Relaxed structures from a DFT study of As on Ga's site at the extrinsic stacking fault on (0001) in GaN (P63mc)

They can include metastable forms and reference structures, such as a clean host or a free molecule. Learned potentials proposed many of the starting structures, and made any amorphous part.

A guest at one site (AsGa131N132), relaxed in r2SCAN:
264
Lattice="9.551 -5.5143 0 0 11.0286 0 0 0 28.5262" pbc="T T T"
Ga 7.927 -2.76 0.012
Ga 3.145 -0.059 0.031
Ga 9.535 -0.013 0.005
Ga 1.523 2.75 0.031
Ga 9.52 5.494 0.008
Ga 1.575 8.243 0.012
Ga 4.758 8.261 0.005
N 6.348 -0.011 1.947
N 4.749 2.74 1.93
N 7.939 2.744 1.944
N 3.166 5.501 1.947
N 6.347 5.501 1.944
N 7.938 -2.767 1.96
N 3.162 -0.023 1.969
N 9.533 -0.014 1.955
N 1.563 2.748 1.969
N 9.53 5.501 1.958
N 1.574 8.255 1.96
N 4.756 8.26 1.955
Ga 9.524 -3.691 2.605
Ga 4.762 -0.933 2.6
Ga 7.94 -0.928 2.596
Ga 3.161 1.823 2.59
Ga 6.346 1.827 2.584
Ga 9.53 1.825 2.593
Ga 1.574 4.588 2.6
Ga 4.757 4.58 2.584
Ga 7.937 4.58 2.59
Ga 3.168 7.338 2.596
Ga 6.347 7.338 2.593
Ga 1.567 10.091 2.605
N 4.762 -0.93 4.548
N 7.944 -0.928 4.545
N 3.168 1.827 4.54
N 6.35 1.829 4.536
N 9.534 1.828 4.543
N 1.577 4.586 4.548
N 4.76 4.582 4.536
N 7.943 4.584 4.541
N 3.169 7.341 4.545
N 6.351 7.341 4.543
N 9.534 -3.688 4.551
N 1.575 10.098 4.551
Ga 7.942 -2.767 5.187
Ga 3.169 -0.01 5.185
Ga 6.353 -0.008 5.185
Ga 9.536 -0.009 5.187
Ga 1.577 2.747 5.185
Ga 4.76 2.746 5.183
Ga 7.942 2.747 5.183
Ga 3.171 5.503 5.185
Ga 6.351 5.502 5.183
Ga 9.533 5.502 5.189
Ga 1.576 8.259 5.187
Ga 4.761 8.26 5.187
N 7.948 -2.765 7.136
N 3.173 -0.008 7.135
N 6.357 -0.007 7.135
N 9.54 -0.008 7.136
N 1.581 2.749 7.135
N 4.765 2.749 7.133
N 7.948 2.749 7.133
N 3.174 5.506 7.135
N 6.356 5.506 7.133
N 9.539 5.506 7.137
N 1.581 8.263 7.136
N 4.765 8.264 7.136
Ga 9.541 -3.684 7.776
Ga 4.765 -0.926 7.776
Ga 7.949 -0.926 7.777
Ga 3.174 1.831 7.776
Ga 6.357 1.831 7.776
Ga 9.54 1.831 7.777
Ga 1.582 4.588 7.776
Ga 4.766 4.587 7.776
Ga 7.948 4.587 7.776
Ga 3.174 7.344 7.777
Ga 6.357 7.344 7.777
Ga 1.582 10.102 7.776
N 9.545 -3.681 9.726
N 4.77 -0.924 9.726
N 7.953 -0.924 9.726
N 3.178 1.833 9.726
N 6.361 1.833 9.726
N 9.545 1.833 9.726
N 1.586 4.59 9.726
N 4.77 4.59 9.726
N 7.953 4.59 9.726
N 3.178 7.347 9.726
N 6.361 7.347 9.726
N 1.586 10.104 9.726
Ga 7.954 -2.762 10.365
Ga 3.178 -0.005 10.366
Ga 6.362 -0.004 10.366
Ga 9.546 -0.005 10.366
Ga 1.587 2.752 10.366
Ga 4.77 2.752 10.366
Ga 7.954 2.752 10.366
Ga 3.179 5.509 10.366
Ga 6.362 5.509 10.366
Ga 9.546 5.509 10.366
Ga 1.586 8.266 10.365
Ga 4.77 8.267 10.366
N 7.958 -2.759 12.317
N 3.183 -0.002 12.317
N 6.366 -0.001 12.317
N 1.591 2.755 12.317
N 4.775 2.755 12.317
N 7.959 2.755 12.317
N -0.001 5.512 12.317
N 3.183 5.512 12.317
N 6.367 5.512 12.317
N 1.591 8.269 12.317
N 4.774 8.27 12.317
N -0.001 11.026 12.317
Ga 6.367 -1.839 12.959
Ga 1.591 0.917 12.961
Ga 4.775 0.917 12.96
Ga 7.959 0.917 12.96
Ga 0 3.674 12.959
Ga 3.183 3.674 12.96
Ga 6.367 3.674 12.959
Ga 1.592 6.431 12.959
Ga 4.775 6.432 12.96
Ga 7.959 6.432 12.96
Ga 0 9.188 12.96
Ga 3.183 9.189 12.959
N 7.964 -4.593 14.911
N 3.186 -1.837 14.911
N 6.371 -1.836 14.911
N 1.595 0.919 14.913
N 4.779 0.92 14.912
N 7.964 0.92 14.911
N 0.004 3.675 14.911
N 3.188 3.676 14.912
N 6.372 3.677 14.911
N 1.597 6.432 14.911
N 4.78 6.435 14.911
N 0.006 9.191 14.911
Ga 6.372 -3.673 15.553
Ga 1.596 -0.918 15.556
Ga 4.778 -0.918 15.553
Ga 7.965 -0.919 15.553
Ga 0.005 1.839 15.556
Ga 3.188 1.839 15.555
Ga 6.372 1.839 15.553
Ga 1.596 4.594 15.553
Ga 4.78 4.597 15.553
Ga 7.965 4.597 15.55
Ga 0.007 7.352 15.553
Ga 3.188 7.354 15.553
N 6.376 -3.668 17.503
N 1.601 -0.915 17.509
N 4.78 -0.916 17.504
N 7.97 -0.917 17.503
N 0.01 1.841 17.509
N 3.192 1.841 17.507
N 6.378 1.84 17.504
N 1.598 4.595 17.504
N 4.784 4.601 17.504
N 7.971 4.6 17.499
N 0.013 7.354 17.503
N 3.192 7.358 17.503
Ga 6.376 -0.002 18.142
Ga 4.785 2.761 18.146
Ga 7.973 2.763 18.141
Ga 3.188 5.52 18.142
Ga 6.381 5.521 18.141
Ga 4.784 -2.753 18.151
Ga 7.97 -2.753 18.152
Ga 0.009 0.003 18.153
Ga 3.192 0.005 18.155
Ga 1.602 2.76 18.155
Ga 0.009 5.517 18.151
Ga 1.602 8.276 18.152
N 4.787 -2.75 20.103
N 7.976 -2.752 20.103
N 0.012 0.005 20.105
N 3.196 0.01 20.11
N 6.379 -0.008 20.087
N 1.608 2.76 20.11
N 4.793 2.766 20.095
N 7.983 2.767 20.085
N 0.013 5.518 20.103
N 3.184 5.526 20.087
N 6.389 5.528 20.085
N 1.606 8.281 20.103
Ga 6.382 -3.669 20.743
Ga 1.603 -0.912 20.747
Ga 4.787 -0.912 20.745
Ga 7.972 -0.914 20.743
Ga 0.013 1.841 20.747
Ga 6.397 1.835 20.709
Ga 1.605 4.599 20.745
Ga 4.789 4.62 20.709
Ga 7.968 4.599 20.743
Ga 0.015 7.359 20.743
Ga 3.196 7.358 20.743
Ga 3.207 1.85 20.751
N 6.422 1.818 22.633
N 4.787 4.65 22.633
N 6.383 -3.659 22.691
N 1.604 -0.908 22.704
N 4.779 -0.906 22.705
N 7.975 -0.914 22.695
N 0.017 1.84 22.704
N 3.225 1.86 22.717
N 1.606 4.59 22.705
N 7.967 4.598 22.694
N 0.024 7.355 22.691
N 3.197 7.362 22.695
Ga 4.789 -2.749 23.335
Ga 7.971 -2.747 23.337
Ga 0.002 -0.001 23.34
Ga 3.19 0.018 23.33
Ga 6.382 0.013 23.326
Ga 1.613 2.751 23.33
Ga 4.872 2.811 23.271
Ga 7.973 2.757 23.345
Ga 0.015 5.52 23.335
Ga 3.204 5.518 23.326
Ga 6.375 5.524 23.345
Ga 1.608 8.274 23.337
N 5.276 3.044 25.056
N 4.776 -2.726 25.291
N 7.968 -2.72 25.289
N 3.119 -0.006 25.325
N 6.369 0.017 25.285
N 1.556 2.701 25.325
N 8.083 2.747 25.292
N 0.028 5.496 25.291
N 3.201 5.504 25.285
N 9.544 5.509 25.294
N 6.422 5.624 25.292
N 1.63 8.258 25.289
Ga 6.38 -3.618 25.938
Ga 4.782 -0.9 25.94
Ga 7.967 -0.898 25.931
Ga 6.445 1.875 25.894
Ga 1.612 4.589 25.94
Ga 4.848 4.641 25.894
Ga 7.943 4.584 25.91
Ga 0.058 7.332 25.938
Ga 3.207 7.346 25.931
Ga 9.495 -3.703 25.951
As 3.207 1.85 25.953
Ga 1.542 10.071 25.951
N 9.509 -3.693 27.898
N 4.752 -0.923 27.889
N 7.942 -0.924 27.886
N 3.088 1.781 27.932
N 6.345 1.829 27.862
N 9.542 1.817 27.892
N 1.578 4.574 27.889
N 4.758 4.578 27.862
N 7.937 4.581 27.875
N 3.172 7.337 27.886
N 6.346 7.353 27.892
N 1.558 10.079 27.898
Ga 6.35 -0.001 28.52
Ga 4.755 2.744 28.502
Ga 7.942 2.744 28.514
Ga 3.175 5.497 28.52
Ga 6.349 5.503 28.514

A guest at one site (AsGa131N132), relaxed in r2SCAN:
264
Lattice="9.551 -5.5143 0 0 11.0286 0 0 0 28.5262" pbc="T T T"
Ga 7.957 -2.757 0.002
Ga 0.01 0.005 0.01
Ga 6.355 0.005 0.01
Ga 9.549 0 0.002
Ga 7.96 2.757 0.002
Ga 3.183 5.501 0.01
Ga 6.368 5.514 0.002
Ga 1.591 8.269 0.002
Ga 4.775 8.269 0.002
Ga 3.183 -0.034 0.103
N 3.183 1.837 0.114
Ga 1.562 2.773 0.103
Ga 4.803 2.773 0.103
N 7.943 -2.756 1.947
N 9.541 0.011 1.947
N 7.973 2.758 1.947
N 6.376 5.526 1.947
N 1.585 8.256 1.947
N 4.78 8.256 1.947
N 3.183 -0.109 2.048
N 0.003 0.001 1.957
N 6.363 0.001 1.957
N 1.497 2.81 2.048
N 4.868 2.81 2.048
N 3.183 5.509 1.957
Ga 3.183 1.837 2.407
Ga 9.521 -3.677 2.635
Ga 4.789 -0.946 2.635
Ga 7.958 -0.92 2.595
Ga 6.396 1.837 2.635
Ga 1.576 4.62 2.635
Ga 4.79 4.62 2.635
Ga 7.958 4.594 2.595
Ga -0.001 7.352 2.599
Ga 3.183 7.352 2.595
Ga 6.366 7.352 2.599
Ga 1.576 10.083 2.635
N 7.963 -0.922 4.547
N 3.183 1.837 4.482
N 7.954 4.592 4.547
N 3.183 7.357 4.547
N 9.535 -3.686 4.575
N 4.79 -0.929 4.575
N 6.382 1.828 4.575
N 1.591 4.612 4.575
N 4.774 4.612 4.575
N -0.001 7.352 4.55
N 6.366 7.352 4.55
N 1.575 10.1 4.575
Ga 7.955 -2.756 5.199
Ga 3.183 0.019 5.155
Ga 6.375 -0.005 5.203
Ga 9.547 0.002 5.199
Ga 1.608 2.747 5.155
Ga 4.758 2.747 5.155
Ga 7.962 2.758 5.199
Ga 3.183 5.523 5.203
Ga 6.37 5.516 5.199
Ga 9.542 5.509 5.203
Ga 1.59 8.267 5.199
Ga 4.775 8.267 5.199
N 7.955 -2.755 7.148
N 3.183 0.001 7.123
N 9.546 0.001 7.148
N 1.592 2.755 7.123
N 4.773 2.755 7.123
N 7.961 2.759 7.148
N 6.37 5.515 7.148
N 1.592 8.267 7.148
N 4.774 8.267 7.148
N 6.369 -0.002 7.15
N 3.183 5.517 7.15
N 9.547 5.512 7.15
Ga 1.596 -0.918 7.77
Ga 4.77 -0.918 7.77
Ga 7.958 -0.92 7.786
Ga 0.003 1.84 7.77
Ga 3.183 1.837 7.763
Ga 6.362 1.84 7.77
Ga 1.59 4.589 7.77
Ga 4.775 4.589 7.77
Ga 7.959 4.595 7.786
Ga -0.001 7.352 7.784
Ga 3.183 7.351 7.786
Ga 6.366 7.352 7.784
N 1.592 -0.92 9.725
N 4.773 -0.92 9.725
N 7.959 -0.92 9.735
N 0 1.838 9.725
N 3.183 1.837 9.721
N 6.365 1.838 9.725
N 9.55 1.837 9.734
N 1.59 4.593 9.725
N 4.775 4.593 9.725
N 7.958 4.594 9.735
N 3.183 7.352 9.735
N 6.366 7.352 9.734
Ga 4.774 -2.756 10.362
Ga 7.96 -2.759 10.362
Ga 0.001 0 10.359
Ga 3.183 0.001 10.357
Ga 6.364 0 10.359
Ga 1.592 2.755 10.357
Ga 4.773 2.755 10.357
Ga 7.956 2.755 10.362
Ga 0.001 5.512 10.362
Ga 3.183 5.511 10.359
Ga 6.364 5.512 10.362
Ga 1.591 8.273 10.362
N 4.775 -2.757 12.317
N 7.96 -2.759 12.317
N 0 0 12.315
N 3.183 0 12.314
N 6.366 0 12.315
N 1.592 2.756 12.314
N 4.774 2.756 12.314
N 7.958 2.756 12.317
N 0.001 5.513 12.317
N 3.183 5.513 12.315
N 6.366 5.513 12.317
N 1.591 8.272 12.317
Ga 1.592 0.918 12.95
Ga 4.775 0.918 12.95
Ga 3.183 3.675 12.95
Ga 3.183 -1.837 12.95
Ga 6.368 -1.838 12.95
Ga 7.959 0.917 12.95
Ga 0.001 3.675 12.95
Ga 6.366 3.675 12.95
Ga 9.55 3.676 12.95
Ga 1.592 6.433 12.95
Ga 4.774 6.433 12.95
Ga 7.959 6.432 12.95
N 3.183 -1.838 14.905
N 6.367 -1.839 14.905
N 1.591 0.918 14.906
N 4.775 0.918 14.906
N 7.959 0.917 14.905
N 0 3.675 14.905
N 3.183 3.675 14.905
N 6.366 3.675 14.905
N 9.549 3.675 14.905
N 1.591 6.433 14.905
N 4.774 6.433 14.905
N 7.958 6.432 14.905
Ga 9.549 -3.678 15.539
Ga 4.776 -0.921 15.539
Ga 7.959 -0.921 15.54
Ga 3.183 1.837 15.54
Ga 6.367 1.837 15.539
Ga 1.591 4.595 15.539
Ga 4.775 4.595 15.539
Ga 7.957 4.594 15.54
Ga -0.001 7.351 15.54
Ga 3.183 7.353 15.54
Ga 6.367 7.351 15.54
Ga 1.59 10.108 15.539
N 9.548 -3.677 17.494
N 4.776 -0.922 17.494
N 7.96 -0.921 17.494
N 3.183 1.837 17.496
N 6.369 1.837 17.494
N 1.59 4.597 17.494
N 4.776 4.597 17.494
N 7.957 4.594 17.494
N -0.001 7.352 17.495
N 3.183 7.353 17.494
N 6.367 7.352 17.495
N 1.589 10.107 17.494
Ga 7.956 -2.757 18.133
Ga 3.183 -0.005 18.126
Ga 6.368 -0.002 18.129
Ga 9.549 0.001 18.133
Ga 1.588 2.758 18.126
Ga 4.778 2.758 18.126
Ga 7.96 2.757 18.133
Ga 3.183 5.516 18.129
Ga 6.368 5.515 18.133
Ga 9.548 5.512 18.129
Ga 1.591 8.268 18.133
Ga 4.775 8.268 18.133
N 7.954 -2.757 20.087
N 3.183 -0.008 20.079
N 6.37 -0.003 20.081
N 9.547 0.002 20.087
N 1.585 2.76 20.079
N 4.781 2.76 20.079
N 7.962 2.758 20.087
N 3.183 5.517 20.081
N 6.37 5.516 20.087
N 9.547 5.511 20.081
N 1.59 8.267 20.087
N 4.775 8.267 20.087
Ga 9.544 -3.68 20.712
Ga 4.781 -0.924 20.712
Ga 7.959 -0.92 20.727
Ga 3.183 1.837 20.684
Ga 6.373 1.834 20.712
Ga 1.591 4.602 20.712
Ga 4.775 4.602 20.712
Ga 7.957 4.594 20.727
Ga -0.001 7.352 20.73
Ga 3.183 7.353 20.727
Ga 6.366 7.352 20.73
Ga 1.585 10.105 20.712
N 3.183 1.837 22.629
N 9.543 -3.683 22.665
N 4.783 -0.923 22.665
N 7.96 -0.921 22.682
N 6.373 1.832 22.665
N 1.592 4.603 22.665
N 4.773 4.603 22.665
N 7.957 4.593 22.682
N -0.001 7.352 22.686
N 3.183 7.354 22.682
N 6.366 7.352 22.686
N 1.583 10.106 22.665
Ga 3.183 -0.001 23.244
Ga 1.591 2.756 23.244
Ga 4.775 2.756 23.244
Ga 4.774 -2.756 23.322
Ga 7.96 -2.758 23.322
Ga 6.368 -0.002 23.318
Ga 7.956 2.756 23.322
Ga 0 5.512 23.322
Ga 3.183 5.515 23.318
Ga 6.365 5.512 23.322
Ga 9.549 5.513 23.318
Ga 1.592 8.272 23.322
N 3.183 0.043 25.194
N 1.629 2.734 25.194
N 4.736 2.734 25.194
N 7.971 -2.76 25.276
N 4.77 -2.745 25.276
N 0.001 0 25.273
N 6.365 0 25.273
N 7.945 2.754 25.276
N 0.008 5.503 25.276
N 3.183 5.512 25.273
N 6.358 5.503 25.276
N 1.595 8.283 25.276
Ga 1.586 -0.913 25.931
Ga 4.78 -0.913 25.931
Ga 7.96 -0.921 25.932
Ga 0.002 1.829 25.932
As 3.183 1.837 25.95
Ga 6.364 1.829 25.931
Ga 1.599 4.596 25.932
Ga 4.766 4.596 25.931
Ga 7.957 4.594 25.932
Ga -0.001 7.352 25.926
Ga 3.183 7.353 25.932
Ga 6.366 7.352 25.926
N 1.603 -0.915 27.872
N 4.763 -0.915 27.872
N 7.951 -0.916 27.877
N 0.009 1.845 27.872
N 6.356 1.845 27.872
N 1.589 4.582 27.872
N 4.776 4.582 27.872
N 7.965 4.598 27.877
N 3.183 7.344 27.877
N -0.001 7.352 27.869
N 6.366 7.352 27.869

A guest at one site (AsGa131N132), relaxed in r2SCAN:
264
Lattice="9.551 -5.5143 0 0 11.0286 0 0 0 28.5262" pbc="T T T"
As 0.002 0.027 0.018
Ga 3.171 0.015 0.005
Ga 6.323 0.041 0.004
Ga 7.954 2.696 0.017
Ga 6.383 5.53 0.005
Ga 3.231 5.555 0.004
Ga 1.6 8.21 0.017
N 7.965 -2.781 1.928
N 1.589 2.734 1.928
N 0.001 5.489 1.94
N 3.175 -0.022 1.954
N 6.356 -0.017 1.958
N 4.771 2.741 1.951
N 7.952 2.713 1.963
N 3.198 5.497 1.958
N 6.379 5.493 1.954
N 1.601 8.227 1.963
N 4.783 8.255 1.951
N 0.001 10.918 1.997
Ga 4.775 -0.939 2.597
Ga 7.96 -0.94 2.58
Ga 0.001 1.814 2.568
Ga 3.176 1.823 2.586
Ga 6.354 1.81 2.604
Ga 7.931 4.533 2.623
Ga 1.594 4.575 2.58
Ga 4.779 4.576 2.597
Ga 0.001 7.316 2.6
Ga 3.2 7.325 2.604
Ga 6.378 7.337 2.586
Ga 1.623 10.047 2.623
N 4.775 -0.94 4.546
N 7.96 -0.942 4.535
N 0.001 1.807 4.522
N 3.184 1.817 4.539
N 1.594 4.572 4.535
N 4.779 4.574 4.546
N 0.001 7.329 4.55
N 6.37 7.331 4.539
N 6.365 1.816 4.551
N 7.953 4.566 4.561
N 3.189 7.33 4.551
N 1.601 10.081 4.561
Ga 7.963 -2.78 5.176
Ga 3.189 -0.018 5.192
Ga 6.37 -0.024 5.185
Ga 1.591 2.734 5.176
Ga 4.774 2.737 5.188
Ga 7.959 2.727 5.196
Ga 0.001 5.488 5.182
Ga 3.184 5.49 5.185
Ga 6.365 5.496 5.192
Ga 1.595 8.242 5.196
Ga 4.78 8.251 5.188
Ga 0.001 11.003 5.182
N 7.963 -2.776 7.128
N 3.186 -0.016 7.139
N 6.369 -0.019 7.135
N 1.591 2.738 7.128
N 4.776 2.74 7.137
N 7.96 2.737 7.142
N 0.001 5.495 7.133
N 3.184 5.495 7.135
N 6.368 5.498 7.139
N 1.593 8.251 7.142
N 4.778 8.254 7.137
N 0.001 11.011 7.132
Ga 4.778 -0.936 7.779
Ga 7.961 -0.938 7.775
Ga 0.001 1.82 7.774
Ga 3.183 1.823 7.777
Ga 6.367 1.819 7.779
Ga 1.593 4.576 7.775
Ga 4.776 4.578 7.779
Ga 7.961 4.578 7.777
Ga 0.001 7.332 7.78
Ga 3.187 7.334 7.779
Ga 6.371 7.337 7.777
Ga 1.593 10.092 7.777
N 4.777 -0.931 9.728
N 7.961 -0.932 9.725
N 0.001 1.826 9.725
N 3.184 1.827 9.727
N 6.368 1.825 9.728
N 1.593 4.582 9.725
N 4.777 4.583 9.728
N 7.961 4.583 9.727
N 0.001 7.339 9.729
N 3.186 7.339 9.728
N 6.37 7.341 9.727
N 1.593 10.097 9.727
Ga 7.961 -2.769 10.367
Ga 3.185 -0.011 10.366
Ga 6.369 -0.013 10.367
Ga 1.593 2.745 10.367
Ga 4.776 2.745 10.367
Ga 7.96 2.745 10.367
Ga 0.001 5.501 10.367
Ga 3.185 5.502 10.367
Ga 6.369 5.503 10.366
Ga 1.594 8.259 10.367
Ga 4.778 8.26 10.367
Ga 0.001 11.017 10.367
N 7.961 -2.764 12.318
N 3.185 -0.006 12.318
N 6.369 -0.007 12.318
N 1.593 2.75 12.318
N 4.777 2.75 12.319
N 7.961 2.751 12.318
N 0.001 5.507 12.318
N 3.185 5.507 12.318
N 6.369 5.508 12.318
N 1.593 8.265 12.318
N 4.777 8.265 12.319
N 0.001 11.022 12.318
Ga 6.369 -1.845 12.961
Ga 1.593 0.913 12.961
Ga 4.777 0.913 12.961
Ga 7.961 0.913 12.961
Ga 0.001 3.67 12.961
Ga 3.185 3.67 12.961
Ga 6.369 3.67 12.961
Ga 1.593 6.427 12.961
Ga 4.777 6.427 12.961
Ga 7.961 6.427 12.961
Ga 0.001 9.185 12.96
Ga 3.185 9.185 12.961
N 7.96 -4.596 14.913
N 3.185 -1.839 14.912
N 6.369 -1.84 14.912
N 1.593 0.918 14.913
N 4.777 0.918 14.912
N 7.961 0.918 14.912
N 0.001 3.675 14.913
N 3.185 3.675 14.912
N 6.369 3.675 14.912
N 1.593 6.432 14.912
N 4.776 6.432 14.912
N 0.001 9.19 14.912
Ga 6.368 -3.677 15.555
Ga 1.593 -0.92 15.555
Ga 4.777 -0.919 15.554
Ga 7.96 -0.919 15.554
Ga 0.001 1.837 15.555
Ga 3.185 1.837 15.555
Ga 6.369 1.838 15.554
Ga 1.593 4.595 15.554
Ga 4.777 4.595 15.554
Ga 7.961 4.595 15.555
Ga 0.001 7.353 15.554
Ga 3.184 7.352 15.554
N 6.368 -3.672 17.506
N 1.592 -0.915 17.506
N 4.776 -0.914 17.504
N 7.96 -0.914 17.505
N 0.001 1.842 17.506
N 3.186 1.842 17.506
N 6.37 1.844 17.505
N 1.594 4.6 17.505
N 4.777 4.6 17.504
N 7.961 4.599 17.506
N 0.001 7.359 17.505
N 3.184 7.358 17.505
Ga 4.776 -2.751 18.149
Ga 7.96 -2.752 18.149
Ga 3.184 0.004 18.15
Ga 6.367 0.006 18.149
Ga 1.594 2.762 18.149
Ga 4.778 2.763 18.149
Ga 0.001 5.521 18.146
Ga 3.187 5.521 18.149
Ga 6.369 5.518 18.15
Ga 0.001 0.005 18.151
Ga 7.961 2.763 18.152
Ga 1.593 8.277 18.152
N 4.774 -2.746 20.098
N 7.959 -2.746 20.098
N 0.001 0.009 20.101
N 3.183 0.006 20.099
N 6.365 0.013 20.097
N 1.595 2.768 20.098
N 4.779 2.768 20.098
N 7.962 2.768 20.103
N 0.001 5.528 20.093
N 3.189 5.527 20.097
N 6.37 5.521 20.099
N 1.592 8.282 20.103
Ga 6.364 -3.669 20.734
Ga 1.592 -0.908 20.747
Ga 4.776 -0.909 20.743
Ga 7.96 -0.903 20.732
Ga 0.001 1.849 20.738
Ga 3.19 1.845 20.734
Ga 6.369 1.85 20.743
Ga 1.594 4.611 20.732
Ga 4.778 4.606 20.743
Ga 7.962 4.606 20.747
Ga 0.001 7.362 20.745
Ga 3.184 7.364 20.743
N 6.358 -3.669 22.679
N 1.589 -0.903 22.701
N 4.775 -0.905 22.694
N 7.958 -0.893 22.676
N 3.196 1.845 22.679
N 0.001 1.859 22.686
N 6.371 1.856 22.694
N 1.596 4.621 22.676
N 4.778 4.61 22.694
N 7.965 4.612 22.701
N 0.001 7.366 22.697
N 3.182 7.37 22.694
Ga 4.776 -2.743 23.334
Ga 7.944 -2.732 23.301
Ga 0.001 0.027 23.343
Ga 3.184 0.014 23.337
Ga 6.368 0.017 23.335
Ga 1.609 2.782 23.301
Ga 4.778 2.771 23.334
Ga 7.963 2.771 23.339
Ga 0.001 5.524 23.335
Ga 3.185 5.531 23.335
Ga 6.37 5.528 23.337
Ga 1.591 8.285 23.339
N 7.917 -2.719 25.225
N 1.636 2.796 25.225
N 4.774 -2.74 25.286
N 0.001 0.048 25.309
N 3.174 0.011 25.297
N 6.361 0.023 25.283
N 4.779 2.774 25.286
N 7.965 2.774 25.296
N 0.001 5.523 25.286
N 3.193 5.538 25.283
N 6.379 5.525 25.297
N 1.588 8.288 25.296
Ga 6.374 -3.656 25.917
Ga 1.579 -0.903 25.922
Ga 4.776 -0.902 25.926
Ga 7.955 -0.907 25.937
Ga 0.001 1.949 25.863
Ga 3.179 1.858 25.917
Ga 6.365 1.854 25.929
Ga 1.599 4.608 25.937
Ga 4.778 4.612 25.926
Ga 7.975 4.611 25.922
Ga 0.001 7.355 25.932
Ga 3.189 7.369 25.929
N 0.001 2.416 27.648
N 6.384 -3.666 27.877
N 4.749 -0.903 27.883
N 7.891 -0.816 27.883
N 3.169 1.849 27.877
N 6.34 1.865 27.881
N 7.989 4.537 27.917
N 4.805 4.612 27.883
N 1.663 4.698 27.883
N 0.001 7.345 27.886
N 3.214 7.379 27.881
N 1.564 10.051 27.917
Ga 4.792 -2.739 28.523
Ga 7.955 -2.67 28.486
Ga 1.598 2.844 28.486
Ga 4.762 2.775 28.523
Ga 0.001 5.496 28.502
